Relaxed crystal structures

Hf12Zr3CrC16 (Im-3m), relaxed in r2SCAN:
{"group": "Im-3m", "cell": {"a": 9.267}, "sites": [["Cr", "2a", 0, 0, 0], ["Zr", "6b", 0, 0.5, 0.5], ["Hf", "24h", 0, 0.2482, 0.2482], ["C", "12e", 0.2459, 0, 0], ["C", "8c", 0.25, 0.25, 0.25], ["C", "12d", 0.25, 0, 0.5]]}

Hf20Zr6CoC27 (Fm-3m), relaxed in r2SCAN:
{"group": "Fm-3m", "cell": {"a": 13.922}, "sites": [["Co", "4a", 0, 0, 0], ["Hf", "48h", 0, 0.1651, 0.1651], ["Zr", "24e", 0.3313, 0, 0], ["Hf", "32f", 0.3332, 0.3332, 0.3332], ["C", "4b", 0.5, 0.5, 0.5], ["C", "24e", 0.1633, 0, 0], ["C", "32f", 0.1661, 0.1661, 0.1661], ["C", "48i", 0.5, 0.1677, 0.1677]]}

Hf25Zr6FeC32 (Pm-3m), relaxed in r2SCAN:
{"group": "Pm-3m", "cell": {"a": 9.289}, "sites": [["Fe", "1a", 0, 0, 0], ["Hf", "1b", 0.5, 0.5, 0.5], ["Zr", "3c", 0, 0.5, 0.5], ["Zr", "3d", 0.5, 0, 0], ["Hf", "12i", 0, 0.2483, 0.2483], ["Hf", "12j", 0.5, 0.2499, 0.2499], ["C", "6e", 0.2463, 0, 0], ["C", "6f", 0.2512, 0.5, 0.5], ["C", "12h", 0.2496, 0.5, 0], ["C", "8g", 0.2492, 0.2492, 0.2492]]}

Hf25Zr6FeC32 (Pm-3m), relaxed in PBEsol:
{"group": "Pm-3m", "cell": {"a": 9.211}, "sites": [["Fe", "1a", 0, 0, 0], ["Hf", "1b", 0.5, 0.5, 0.5], ["Zr", "3c", 0, 0.5, 0.5], ["Zr", "3d", 0.5, 0, 0], ["Hf", "12i", 0, 0.2482, 0.2482], ["Hf", "12j", 0.5, 0.2499, 0.2499], ["C", "6e", 0.2428, 0, 0], ["C", "6f", 0.251, 0.5, 0.5], ["C", "12h", 0.2496, 0.5, 0], ["C", "8g", 0.2491, 0.2491, 0.2491]]}

Hf4CrC3P2 (P-3m1), relaxed in r2SCAN:
{"group": "P-3m1", "cell": {"a": 3.354, "c": 14.252}, "sites": [["Cr", "1a", 0, 0, 0], ["P", "2d", "1/3", "2/3", 0.1001], ["Hf", "2c", 0, 0, 0.2281], ["C", "2d", "2/3", "1/3", 0.3107], ["Hf", "2d", "1/3", "2/3", 0.4096], ["C", "1b", 0, 0, 0.5]]}

Hf4FeC3P2 (P21/m), relaxed in r2SCAN:
{"group": "P2_1/m", "cell": {"a": 5.77, "b": 3.32, "c": 14.057, "beta": 90.01}, "sites": [["Hf", "2e", 0.083, 0.25, 0.4077], ["Hf", "2e", 0.4165, 0.25, 0.5923], ["Hf", "2e", 0.7479, 0.25, 0.2225], ["Hf", "2e", 0.7478, 0.25, 0.7771], ["Fe", "2e", 0.7743, 0.25, 0], ["C", "2e", 0.0843, 0.25, 0.6925], ["C", "2e", 0.4174, 0.25, 0.3086], ["C", "2e", 0.7503, 0.25, 0.5003], ["P", "2e", 0.0848, 0.25, 0.0958], ["P", "2e", 0.421, 0.25, 0.9148]]}

Hf4VC3S2 (P-3m1), relaxed in PBEsol:
{"group": "P-3m1", "cell": {"a": 3.291, "c": 14.253}, "sites": [["V", "1a", 0, 0, 0], ["S", "2d", "1/3", "2/3", 0.1028], ["Hf", "2c", 0, 0, 0.2301], ["C", "2d", "2/3", "1/3", 0.312], ["Hf", "2d", "1/3", "2/3", 0.4098], ["C", "1b", 0, 0, 0.5]]}

Hf4VC3As2 (P-3m1), relaxed in PBEsol:
{"group": "P-3m1", "cell": {"a": 3.317, "c": 14.723}, "sites": [["V", "1a", 0, 0, 0], ["As", "2d", "1/3", "2/3", 0.1059], ["Hf", "2c", 0, 0, 0.2396], ["C", "2d", "2/3", "1/3", 0.318], ["Hf", "2d", "1/3", "2/3", 0.4133], ["C", "1b", 0, 0, 0.5]]}

Hf4VC3P2 (P-3m1), relaxed in r2SCAN:
{"group": "P-3m1", "cell": {"a": 3.34, "c": 14.37}, "sites": [["V", "1a", 0, 0, 0], ["P", "2d", "1/3", "2/3", 0.1027], ["Hf", "2c", 0, 0, 0.2297], ["C", "2d", "2/3", "1/3", 0.312], ["Hf", "2d", "1/3", "2/3", 0.4101], ["C", "1b", 0, 0, 0.5]]}
